Relaxed structures from a DFT study of the reaction O-H* + SiH3(NMe2) → O-SiH3* + HNMe2 (first ligand exchange) on α-cristobalite SiO2(101) with 4.9 single silanols per nm²

They can include metastable forms, forms that only their symmetry keeps from distorting, and reference structures, such as a clean host or a free molecule. Many lattices were held, and may come from another functional. Learned potentials proposed many of the starting structures, and made any amorphous part.

A slab (18 H, 64 O and 33 Si atoms), relaxed in r2SCAN+rVV10 with the first 40 atoms held:
115
Lattice="12.8567 0 0 -2.0524 12.6918 0 0 0 25" pbc="T T F"
H 7.08 2.814 6
H 3.353 5.987 6
H -0.375 9.16 6
H 8.755 12.333 6
H 1.73 0.184 6.474
H 10.859 3.357 6.474
H 7.132 6.53 6.474
H 3.405 9.703 6.474
O 5.86 1.102 7.332
O 2.133 4.275 7.332
O 11.262 7.448 7.332
O 7.535 10.621 7.332
Si 6.589 2.542 7.355
Si 2.862 5.715 7.355
Si -0.866 8.888 7.355
Si 8.264 12.061 7.355
Si 2.254 0.295 7.843
O 9.267 0.518 7.774
Si 11.383 3.467 7.843
O 5.539 3.691 7.774
Si 7.656 6.64 7.843
O 1.812 6.864 7.774
Si 3.929 9.813 7.843
O 10.941 10.037 7.774
O 0 2.816 7.898
O 9.129 5.989 7.898
O 5.402 9.162 7.898
O 1.675 12.335 7.898
Si 5.232 0.017 8.345
O 2.383 1.84 8.29
Si 1.505 3.19 8.345
O 11.512 5.013 8.29
Si 10.634 6.363 8.345
O 7.785 8.186 8.29
Si 6.907 9.536 8.345
O 4.058 11.358 8.29
O 7.806 2.577 8.414
O 4.078 5.75 8.414
O 0.351 8.923 8.414
O 9.481 12.096 8.414
Si 9.108 1.721 8.851
O 10.409 2.677 8.864
Si 5.379 4.891 8.853
O 6.68 5.849 8.865
Si 1.65 8.066 8.855
O 2.954 9.021 8.867
Si 10.777 11.238 8.85
O -0.772 12.188 8.868
O 5.256 0.632 9.836
O 1.538 3.837 9.821
O 10.671 7.015 9.817
O 6.907 10.167 9.832
O 5.191 4.3 10.345
O 10.54 10.665 10.341
O 8.936 1.154 10.352
O 1.447 7.503 10.357
O 0.126 2.135 11.226
O 9.184 5.356 11.2
Si 9.984 6.764 11.248
Si 4.607 0.407 11.292
Si 0.874 3.572 11.262
O 5.448 8.547 11.297
Si 6.255 9.952 11.292
O 1.749 11.692 11.305
O 3.591 1.625 11.604
O -0.17 4.758 11.596
O 8.97 7.973 11.58
O 5.27 11.184 11.637
Si 9.428 1.392 11.878
Si 5.672 4.529 11.877
Si 1.92 7.681 11.898
Si 11.051 10.844 11.865
O -0.336 10.197 12.02
O 10.893 0.769 12.134
O 7.145 3.919 12.129
O 3.393 7.068 12.118
O 9.551 2.962 12.24
O 5.786 6.099 12.224
O 2.022 9.239 12.329
O -1.657 12.403 12.268
O 5.767 0.442 12.416
Si 12.448 1.109 12.371
O 2.033 3.612 12.391
Si 8.689 4.321 12.353
O 11.138 6.758 12.383
Si 4.933 7.461 12.393
O 7.435 9.957 12.401
Si 1.183 10.617 12.372
Si 3.356 2.751 12.746
Si -0.404 5.885 12.739
Si 8.743 9.074 12.749
O 8.37 0.642 12.837
O 4.624 3.75 12.837
O 0.87 6.877 12.834
O 10.022 10.066 12.842
Si 5.064 12.314 12.783
O -0.167 1.804 13.828
O 8.916 5.029 13.807
O 1.328 11.343 13.828
O 5.098 8.061 13.891
H 0.746 1.775 14.153
O 3.005 2.026 14.165
H 9.821 4.98 14.151
O -0.765 5.161 14.154
H 8.701 7.404 14.241
H 6 8.173 14.22
O 8.419 8.323 14.155
O 4.863 11.641 14.218
H 3.422 1.172 14.331
H -0.402 4.279 14.305
H 1.416 10.776 14.598
H 6.369 10.098 15.599
Si 5.187 10.985 15.674
H 4.001 10.214 16.11
H 5.451 12.07 16.646

A slab (18 H, 64 O and 33 Si atoms), relaxed in r2SCAN+rVV10 with the first 40 atoms held:
115
Lattice="12.8567 0 0 -2.0524 12.6918 0 0 0 25" pbc="T T F"
H 7.08 2.814 6
H 3.353 5.987 6
H -0.375 9.16 6
H 8.755 12.333 6
H 1.73 0.184 6.474
H 10.859 3.357 6.474
H 7.132 6.53 6.474
H 3.405 9.703 6.474
O 5.86 1.102 7.332
O 2.133 4.275 7.332
O 11.262 7.448 7.332
O 7.535 10.621 7.332
Si 6.589 2.542 7.355
Si 2.862 5.715 7.355
Si -0.866 8.888 7.355
Si 8.264 12.061 7.355
Si 2.254 0.294 7.843
O 9.266 0.518 7.774
Si 11.383 3.467 7.843
O 5.539 3.691 7.774
Si 7.656 6.64 7.843
O 1.812 6.864 7.774
Si 3.929 9.813 7.843
O 10.942 10.037 7.774
O 0 2.816 7.898
O 9.129 5.989 7.898
O 5.402 9.162 7.898
O 1.675 12.335 7.898
Si 5.232 0.017 8.345
O 2.383 1.84 8.29
Si 1.505 3.19 8.345
O 11.512 5.013 8.29
Si 10.634 6.363 8.345
O 7.785 8.186 8.29
Si 6.907 9.536 8.345
O 4.058 11.358 8.29
O 7.806 2.577 8.414
O 4.078 5.75 8.414
O 0.351 8.923 8.414
O 9.48 12.096 8.414
Si 10.775 11.238 8.85
Si 9.108 1.719 8.854
O 10.409 2.676 8.865
Si 5.38 4.894 8.853
O 6.682 5.849 8.866
Si 1.651 8.066 8.855
O 2.954 9.021 8.867
O -0.773 12.188 8.869
O 5.244 0.629 9.843
O 1.532 3.823 9.828
O 10.667 7.011 9.82
O 6.935 10.183 9.82
O 10.527 10.66 10.337
O 8.926 1.147 10.353
O 5.196 4.329 10.356
O 1.459 7.495 10.356
O 0.103 2.127 11.239
O 9.219 5.325 11.212
O 5.466 8.517 11.215
Si 4.6 0.396 11.304
Si 0.865 3.557 11.269
Si 9.993 6.748 11.255
Si 6.258 9.932 11.257
O 1.735 11.684 11.293
O 3.603 1.622 11.648
O -0.166 4.755 11.606
O 8.961 7.942 11.592
O 5.245 11.139 11.595
Si 9.405 1.355 11.888
Si 5.681 4.55 11.887
Si 1.929 7.688 11.895
Si 11.038 10.831 11.862
O -0.35 10.18 12.005
O 10.876 0.738 12.132
O 7.15 3.935 12.135
O 3.409 7.092 12.132
O 9.527 2.921 12.268
O 5.796 6.116 12.268
O 2.027 9.249 12.306
O -1.669 12.388 12.27
O 5.761 0.398 12.432
Si 12.428 1.089 12.377
O 2.022 3.587 12.4
Si 8.701 4.302 12.367
O 11.152 6.764 12.384
Si 4.952 7.489 12.366
O 7.419 9.935 12.384
Si 1.162 10.611 12.363
Si -0.392 5.889 12.743
Si 8.728 9.059 12.744
O 8.348 0.583 12.83
Si 3.366 2.768 12.77
O 4.63 3.772 12.839
O 0.887 6.876 12.832
O 10.008 10.047 12.835
Si 5.051 12.242 12.772
O -0.197 1.772 13.84
O 8.932 5.011 13.819
O 5.165 8.202 13.819
O 1.256 11.277 13.823
H 0.703 1.715 14.191
O 3.026 2.117 14.223
H 9.838 4.963 14.161
O -0.757 5.18 14.164
H 6.07 8.179 14.165
O 8.371 8.328 14.154
H 4.922 10.552 14.23
O 4.857 11.515 14.205
H 8.708 7.433 14.286
H -0.359 4.322 14.35
H 3.68 1.547 14.642
Si 1.696 11.26 15.397
H 2.657 10.172 15.672
H 2.309 12.576 15.713
H 0.484 11.089 16.228

A slab (18 H, 64 O and 33 Si atoms), relaxed in r2SCAN+rVV10 with the first 40 atoms held:
115
Lattice="12.8567 0 0 -2.0524 12.6918 0 0 0 25" pbc="T T F"
H 7.08 2.814 6
H 3.353 5.987 6
H -0.375 9.16 6
H 8.755 12.333 6
H 1.73 0.184 6.474
H 10.859 3.357 6.474
H 7.132 6.53 6.474
H 3.405 9.703 6.474
O 5.86 1.102 7.332
O 2.133 4.275 7.332
O 11.262 7.448 7.332
O 7.535 10.621 7.332
Si 6.589 2.542 7.355
Si 2.862 5.715 7.355
Si -0.866 8.888 7.355
Si 8.264 12.061 7.355
Si 2.254 0.294 7.843
O 9.266 0.518 7.774
Si 11.383 3.467 7.843
O 5.539 3.691 7.774
Si 7.656 6.64 7.843
O 1.812 6.864 7.774
Si 3.929 9.813 7.843
O 10.942 10.037 7.774
O 0 2.816 7.898
O 9.129 5.989 7.898
O 5.402 9.162 7.898
O 1.675 12.335 7.898
Si 5.232 0.017 8.345
O 2.383 1.84 8.29
Si 1.505 3.19 8.345
O 11.512 5.013 8.29
Si 10.634 6.363 8.345
O 7.785 8.186 8.29
Si 6.907 9.536 8.345
O 4.058 11.358 8.29
O 7.806 2.577 8.414
O 4.078 5.75 8.414
O 0.351 8.923 8.414
O 9.48 12.096 8.414
Si 10.778 11.239 8.846
Si 9.108 1.72 8.851
O 10.409 2.676 8.866
Si 5.378 4.894 8.854
O 6.681 5.848 8.867
Si 1.647 8.065 8.851
O 2.954 9.017 8.868
O -0.772 12.19 8.868
O 5.263 0.628 9.844
O 1.546 3.836 9.82
O 10.647 7.01 9.823
O 6.942 10.157 9.834
O 8.939 1.133 10.347
O 1.416 7.49 10.342
O 10.547 10.664 10.335
O 5.186 4.327 10.355
O 0.144 2.111 11.207
Si 4.638 0.353 11.306
Si 0.894 3.546 11.261
O 9.241 5.329 11.256
Si 10.013 6.753 11.283
O 5.494 8.497 11.274
Si 6.304 9.901 11.29
O 1.814 11.62 11.271
O -0.15 4.721 11.621
O 5.288 11.113 11.629
O 3.617 1.549 11.676
O 8.992 7.946 11.658
Si 11.094 10.837 11.845
Si 9.458 1.349 11.866
Si 5.697 4.51 11.883
Si 1.944 7.634 11.864
O 3.422 7.005 11.992
O -0.301 10.161 11.973
O 10.928 0.722 12.099
O 7.169 3.883 12.078
O 9.568 2.912 12.243
O 5.802 6.066 12.307
O 2.071 9.188 12.311
Si 1.218 10.56 12.339
O -1.592 12.394 12.251
O 5.8 0.353 12.436
Si 12.479 1.08 12.351
O 2.06 3.56 12.381
Si 8.707 4.275 12.371
O 11.204 6.759 12.376
Si 4.938 7.427 12.363
O 7.463 9.911 12.415
O 8.419 0.569 12.832
Si 3.385 2.723 12.77
O 4.665 3.704 12.836
Si -0.365 5.862 12.754
O 0.932 6.828 12.835
Si 8.806 9.084 12.804
O 10.068 10.093 12.837
Si 5.112 12.244 12.774
O -0.163 1.773 13.813
O 1.334 11.247 13.793
O 8.841 4.914 13.855
O 5.111 8.028 13.862
H 4.824 8.933 14.031
H 0.739 1.739 14.164
O 3.014 2.093 14.228
H 9.735 5.069 14.189
O -0.725 5.162 14.177
O 4.939 11.521 14.225
H -0.411 4.26 14.316
O 8.689 8.461 14.289
H 8.001 7.805 14.441
H 3.643 1.498 14.647
H 5.679 11.604 14.832
Si 0.949 11.165 15.381
H -0.523 11.131 15.541
H 1.563 9.973 16.005
H 1.486 12.39 16.022
